Relaxed structures from a DFT study of Me-amd adsorbed on Sc/Si-terminated ScSi(010) (axes c < a < b)

They can include metastable forms and reference structures, such as a clean host or a free molecule. Learned potentials proposed many of the starting structures, and made any amorphous part.

A slab (C4H9N2Sc32Si32), relaxed in rev-vdW-DF2 with the first 32 atoms held:
79
Lattice="10.8048 0 0 -0.896 10.7675 0 0 0 25" pbc="T T F"
Sc 0.619 0.673 6
Sc 6.022 0.673 6
Sc 3.096 3.365 6
Sc 8.499 3.365 6
Sc 0.171 6.057 6
Sc 5.574 6.057 6
Sc 2.648 8.749 6
Sc 8.051 8.749 6
Si 3.321 0.673 6.562
Si 8.723 0.673 6.562
Si 0.395 3.365 6.562
Si 5.798 3.365 6.562
Si 2.873 6.057 6.562
Si 8.275 6.057 6.562
Si -0.053 8.749 6.562
Si 5.35 8.749 6.562
Si 4.559 2.019 8.182
Si 9.961 2.019 8.182
Si 1.634 4.711 8.182
Si 7.036 4.711 8.182
Si 4.111 7.403 8.182
Si 9.514 7.403 8.182
Si 1.186 10.095 8.182
Si 6.588 10.095 8.182
Sc 1.858 2.019 8.744
Sc 7.26 2.019 8.744
Sc 4.335 4.711 8.744
Sc 9.738 4.711 8.744
Sc 1.41 7.403 8.744
Sc 6.812 7.403 8.744
Sc 3.887 10.095 8.744
Sc 9.289 10.095 8.744
Sc 4.556 2.016 10.945
Sc 9.958 2.022 10.931
Sc 1.634 4.711 10.934
Sc 7.036 4.711 10.934
Sc 4.115 7.4 10.931
Sc 9.516 7.406 10.944
Sc 1.186 10.095 10.946
Sc 6.588 10.095 10.934
Si 1.855 2.015 11.506
Si 7.253 2.015 11.493
Si 4.332 4.704 11.493
Si 9.741 4.718 11.493
Si 1.412 7.406 11.506
Si 6.819 7.407 11.493
Si 3.884 10.092 11.506
Si 9.293 10.098 11.506
Si 0.595 0.695 13.12
Si 2.672 8.727 13.12
Si 6.016 0.667 13.158
Si 3.091 3.359 13.158
Si 8.496 3.368 13.155
Si 0.176 6.063 13.158
Si 5.577 6.054 13.155
Si 8.057 8.754 13.158
Sc 8.713 0.681 13.569
Sc 0.387 3.374 13.57
Sc 5.799 3.366 13.567
Sc 2.881 6.048 13.569
Sc 8.274 6.056 13.567
Sc 5.359 8.741 13.57
Sc 3.28 0.629 13.73
Sc -0.013 8.792 13.728
N 2.869 0.179 15.818
H 4.279 1.726 15.83
N 0.405 9.244 15.81
H 9.784 7.71 15.854
C 1.191 10.092 16.481
C 3.719 1.103 16.557
C -0.439 8.329 16.566
H 4.483 0.598 17.175
H 3.151 1.811 17.188
H 0.135 7.62 17.192
H 9.624 8.844 17.204
C 1.17 10.056 17.993
H 2.752 0.008 18.447
H 1.437 9.051 18.355
H 0.155 10.267 18.365

A slab (C4H9N2Sc32Si32), relaxed in rev-vdW-DF2 with the first 32 atoms held:
79
Lattice="10.8048 0 0 -0.896 10.7675 0 0 0 25" pbc="T T F"
Sc 0.619 0.673 6
Sc 6.022 0.673 6
Sc 3.096 3.365 6
Sc 8.499 3.365 6
Sc 0.171 6.057 6
Sc 5.574 6.057 6
Sc 2.648 8.749 6
Sc 8.051 8.749 6
Si 3.321 0.673 6.562
Si 8.723 0.673 6.562
Si 0.395 3.365 6.562
Si 5.798 3.365 6.562
Si 2.873 6.057 6.562
Si 8.275 6.057 6.562
Si -0.053 8.749 6.562
Si 5.35 8.749 6.562
Si 4.559 2.019 8.182
Si 9.961 2.019 8.182
Si 1.634 4.711 8.182
Si 7.036 4.711 8.182
Si 4.111 7.403 8.182
Si 9.514 7.403 8.182
Si 1.186 10.095 8.182
Si 6.588 10.095 8.182
Sc 1.858 2.019 8.744
Sc 7.26 2.019 8.744
Sc 4.335 4.711 8.744
Sc 9.738 4.711 8.744
Sc 1.41 7.403 8.744
Sc 6.812 7.403 8.744
Sc 3.887 10.095 8.744
Sc 9.289 10.095 8.744
Sc 4.563 2.025 10.936
Sc 9.958 2.014 10.936
Sc 1.639 4.715 10.936
Sc 7.054 4.711 10.939
Sc 4.11 7.42 10.939
Sc 9.515 7.385 10.939
Sc 1.181 10.091 10.936
Sc 6.571 10.095 10.939
Si 1.858 2.019 11.527
Si 7.26 2.019 11.504
Si 4.341 4.717 11.472
Si 9.754 4.696 11.518
Si 1.41 7.403 11.504
Si 6.813 7.403 11.488
Si 3.871 10.11 11.518
Si 9.284 10.088 11.472
Si 0.588 0.639 13.103
Si 3.128 3.399 13.102
Si 5.574 6.057 13.15
Si 8.051 8.748 13.15
Si 6.004 0.68 13.167
Si 8.517 3.359 13.168
Si 0.18 6.039 13.167
Si 2.641 8.767 13.168
Sc 8.716 0.664 13.571
Sc 5.805 3.374 13.571
Sc 2.881 6.065 13.571
Sc 8.269 6.063 13.569
Sc -0.061 8.741 13.572
Sc 5.357 8.743 13.569
Sc 3.253 0.735 13.75
Sc 0.463 3.303 13.747
N 2.718 1.233 15.803
N 1.007 2.808 15.796
H 10.265 4.23 15.874
H 3.367 10.575 15.851
C 1.864 2.023 16.462
C 3.638 0.387 16.562
C 0.098 3.648 16.571
H 4.346 0.961 17.188
H 10.211 3.07 17.211
H 0.619 4.39 17.203
H 2.23 10.408 17.195
C 1.839 2.056 17.975
H 0.841 1.776 18.348
H 2.035 3.076 18.339
H 2.572 1.387 18.431
